Relaxed surfaces of Ba2Mn2O5 (C2)

Miller indices refer to the conventional cell with roughly a = 5.7 Å, b = 9.9 Å, c = 13.9 Å, beta = 90.3°. A slab's termination, or an adsorbate's site, needn't be the most stable one. Unless it was free, the lattice is the bulk crystal's, which may come from another functional.

A (021) slab (18 Ba, 18 Mn and 45 O atoms, net moment 0.3 μB), relaxed in r2SCAN with the first 27 atoms held:
81
Lattice="5.7159 0 0 -2.6377 14.6411 0 0 0 28.9435" pbc="T T F"
O 1.605 5.739 12.527
Ba 2.968 8.158 12.531
Ba 0.102 3.174 12.598
O 3.013 3.463 12.572
O 4.12 0.748 12.661
O 1.596 0.824 12.689
O 0.11 8.073 12.768
Mn 0.178 13.972 12.831
O 1.541 12.707 13.444
O -1.188 12.846 13.394
Mn 2.9 1.815 13.716
Mn 0.261 6.403 13.744
Mn 3.059 11.473 13.693
O -1.385 10.035 14.056
Mn -0.04 8.751 14.58
O -1.222 7.09 14.681
O 0.202 4.808 14.813
Ba 0 0.007 14.861
O 4.266 2.331 14.863
Ba 2.999 4.954 14.931
O 1.443 7.627 14.872
O 1.538 2.408 14.99
O 2.923 11.77 15.53
Ba 0.118 11.978 15.732
Mn 0.02 3.207 15.963
Ba 2.937 9.124 16.415
O 0.018 9.311 16.417
Ba 3.207 4.849 7.942
O 4.285 7.318 8.027
Ba -0.064 9.564 7.967
O 0.341 4.913 8.068
O 2.839 9.69 8.114
Mn 0.139 0.872 8.255
O 1.362 2.309 8.27
O 4.657 2.361 8.26
O -1.178 14.232 8.745
O 1.826 14.425 8.848
Mn 0.193 3.49 9.029
Mn 3.001 8.029 9.093
Mn 0.373 13.239 9.163
O 1.276 11.628 9.36
Mn 2.714 10.405 9.848
O 1.494 8.772 10.073
Ba 2.98 1.679 10.187
O 2.974 6.432 10.22
Ba 0.108 6.56 10.238
O -1.488 9.324 10.186
O 1.434 3.925 10.314
O 4.415 4.091 10.328
O 0.055 13.387 10.989
Ba 3.049 13.556 11.076
Mn 2.885 4.868 11.321
Ba 0.06 10.717 11.733
O 2.845 10.97 11.803
Ba 2.966 1.548 17.106
Ba 0.122 6.52 17.099
O 4.483 4.099 17.184
O 0.182 1.836 17.279
O -1.331 13.724 17.333
O 2.963 6.434 17.39
Mn 3.035 12.334 17.446
O 1.832 13.824 17.358
O -1.347 11.051 18.096
O 1.653 11.215 18.051
Mn 0.162 9.822 18.337
Mn 0.073 0.144 18.448
Mn 3.103 4.819 18.4
O 1.447 8.414 18.697
Mn 2.869 7.127 19.223
O 3.027 3.205 19.347
O 1.601 5.499 19.342
Ba 0.203 13.004 19.355
Ba 0.112 3.356 19.458
O 4.381 6.025 19.483
O 1.462 0.672 19.628
O 4.442 0.553 19.729
O -0.002 10.112 20.182
Ba 2.92 10.278 20.22
Mn 2.979 1.589 20.335
Ba 0.113 7.514 20.867
O 3.042 7.943 20.874
